Relaxed structures from a DFT study of a free-standing (100) film of 6 cation layers cut from polar orthorhombic (Pca21) HfO2; polar axis c, with 2 × (O replaced by NH) on each face per 25 Å² cell

They can include metastable forms, forms that only their symmetry keeps from distorting, and reference structures, such as a clean host or a free molecule. Many lattices were held, and may come from another functional. Learned potentials proposed many of the starting structures, and made any amorphous part.

A film (4 H, 12 Hf, 4 N and 20 O atoms), relaxed in r2SCAN+rVV10:
40
Lattice="5.0147 0 0 0 5.0381 0 0 0 31" pbc="T T F"
H 4.58 4.785 7.01
H 0.683 0.875 7.354
N 0.067 0.18 7.788
O 2.413 2.401 7.855
Hf 1.346 3.68 8.927
Hf 3.591 1.318 9.149
O 4.686 2.976 9.634
N 2.32 0 10.013
O 2.36 2.52 10.467
O 4.716 0.526 10.788
Hf 3.668 3.839 11.405
Hf 1.345 1.229 11.734
O 0.344 3.064 12.245
O 2.703 0.001 12.782
O 2.691 2.517 13.009
O 0.326 0.529 13.467
Hf 1.323 3.758 14.016
Hf 3.663 1.256 14.364
O 4.661 3.053 14.895
O 2.3 5.027 15.387
O 2.3 2.508 15.613
O 4.661 0.534 16.105
Hf 3.664 3.775 16.637
Hf 1.324 1.239 16.985
O 0.327 3.048 17.533
O 2.692 5.037 17.992
O 2.704 2.52 18.219
O 0.344 0.544 18.755
Hf 1.346 3.748 19.267
Hf 3.668 1.32 19.596
O 4.717 3.045 20.212
O 2.36 0.001 20.534
N 2.321 2.519 20.988
O 4.687 0.456 21.367
Hf 3.592 3.837 21.852
Hf 1.347 1.161 22.074
O 2.414 4.921 23.146
N 0.067 2.698 23.212
H 0.683 3.394 23.647
H 4.58 2.265 23.99

A film (4 H, 12 Hf, 4 N and 20 O atoms), relaxed in r2SCAN+rVV10:
40
Lattice="5.0147 0 0 0 5.0381 0 0 0 31.2" pbc="T T F"
H 2.476 2.527 6.996
H 0.082 0.359 7.122
N 2.426 2.546 8.013
N 4.99 0.167 8.118
Hf 1.224 3.834 9.086
Hf 3.662 1.341 9.238
O 4.775 2.85 9.955
O 2.397 0.009 10.22
O 2.374 2.528 10.672
O 4.816 0.355 10.936
Hf 3.699 3.774 11.621
Hf 1.321 1.263 11.911
O 0.309 2.983 12.525
O 2.679 0.007 12.918
O 2.689 2.525 13.235
O 0.309 0.492 13.652
Hf 1.334 3.768 14.233
Hf 3.681 1.262 14.558
O 4.685 3.036 15.122
O 2.328 5.037 15.574
O 2.316 2.517 15.832
O 4.687 0.525 16.303
Hf 3.681 3.779 16.847
Hf 1.335 1.248 17.192
O 0.335 3.044 17.752
O 2.701 0.005 18.191
O 2.716 2.527 18.434
O 0.354 0.545 18.962
Hf 1.36 3.755 19.478
Hf 3.684 1.328 19.806
O 4.734 3.047 20.427
O 2.378 0.007 20.741
N 2.337 2.526 21.201
O 4.704 0.461 21.575
Hf 3.607 3.844 22.063
Hf 1.362 1.168 22.284
N 0.084 2.706 23.423
O 2.428 4.926 23.355
H 0.702 3.403 23.853
H 4.599 2.276 24.204

A film (4 H, 12 Hf, 4 N and 20 O atoms), relaxed in r2SCAN+rVV10:
40
Lattice="5.0147 0 0 0 5.0381 0 0 0 31.1" pbc="T T F"
H 3.021 2.921 7.012
H 1.801 1.867 7.245
N 2.444 2.494 7.736
O 0.066 0.205 8.138
Hf 1.258 3.863 9.039
Hf 3.77 1.231 9.282
O 4.706 2.952 9.769
N 2.382 0.014 10.141
O 2.353 2.521 10.498
O 4.781 0.467 10.92
Hf 3.655 3.788 11.506
Hf 1.406 1.248 11.829
O 0.367 3.058 12.352
O 2.741 0 12.885
O 2.725 2.517 13.089
O 0.371 0.541 13.579
Hf 1.342 3.765 14.111
Hf 3.7 1.251 14.464
O 4.682 3.061 14.992
O 2.33 5.026 15.49
O 2.325 2.506 15.703
O 4.687 0.538 16.206
Hf 3.687 3.774 16.735
Hf 1.353 1.24 17.082
O 0.355 3.051 17.629
O 2.72 5.038 18.092
O 2.731 2.52 18.315
O 0.373 0.548 18.855
Hf 1.371 3.75 19.364
Hf 3.695 1.32 19.695
O 4.742 3.047 20.31
O 2.386 0.001 20.633
N 2.346 2.52 21.086
O 4.712 0.458 21.466
Hf 3.617 3.838 21.95
Hf 1.373 1.162 22.173
O 2.439 4.921 23.245
N 0.092 2.699 23.311
H 0.708 3.395 23.746
H 4.605 2.266 24.088
